Relaxed crystal structures

KVO3 (P4mm), relaxed in r2SCAN+rVV10:
{"group": "P4mm", "cell": {"a": 3.611, "c": 4.937}, "sites": [["K", "1a", 0, 0, 0], ["V", "1b", 0.5, 0.5, 0.4976], ["O", "1b", 0.5, 0.5, 0.1667], ["O", "2c", 0.5, 0, 0.586]]}

TlVO3 (Cm), relaxed in r2SCAN+rVV10:
{"group": "Cm", "cell": {"a": 5.124, "b": 5.125, "c": 5.475, "beta": 91.86}, "sites": [["Tl", "2a", 0, 0, 0], ["V", "2a", 0.5138, 0, 0.5248], ["O", "2a", 0.5031, 0, 0.226], ["O", "4b", 0.2271, 0.2456, 0.6137]]}

VO2F (Cc), relaxed in r2SCAN+rVV10:
{"group": "Ia", "cell": {"a": 7.392, "b": 4.884, "c": 5.137, "beta": 93.6}, "sites": [["V", "4a", 0.04, 0.9852, 0], ["O", "4a", 0.0495, 0.7983, 0.3061], ["O", "4a", 0.2423, 0.1033, 0.004], ["F", "4a", 0.9439, 0.2032, 0.7094]]}

VO2(OH) (Cc), relaxed in r2SCAN+rVV10:
{"group": "Ia", "cell": {"a": 7.381, "b": 4.909, "c": 5.265, "beta": 90.13}, "sites": [["V", "4a", 0.04, 1.0007, 0], ["O", "4a", 0.0671, 0.7608, 0.2385], ["O", "4a", 0.2416, 0.1254, -0.0164], ["O", "4a", 0.9346, 0.2296, 0.7134], ["H", "4a", 0.8015, 0.2336, 0.7175]]}

VO2F (Ima2), relaxed in r2SCAN+rVV10:
{"group": "Ima2", "cell": {"a": 5.193, "b": 4.953, "c": 7.435}, "sites": [["V", "4b", 0.25, 0.2382, 0.04], ["O", "4a", 0, 0, 0.049], ["O", "4b", 0.25, 0.3541, 0.2408], ["F", "4a", 0, 0.5, 0.9436]]}

VO2F (Cc), relaxed in r2SCAN:
{"group": "Ia", "cell": {"a": 7.573, "b": 4.992, "c": 5.16, "beta": 92.45}, "sites": [["V", "4a", 0.04, 0.9836, 0], ["O", "4a", 0.0388, 0.7875, 0.2973], ["O", "4a", 0.2406, 0.0821, 0.0048], ["F", "4a", 0.9538, 0.214, 0.7212]]}
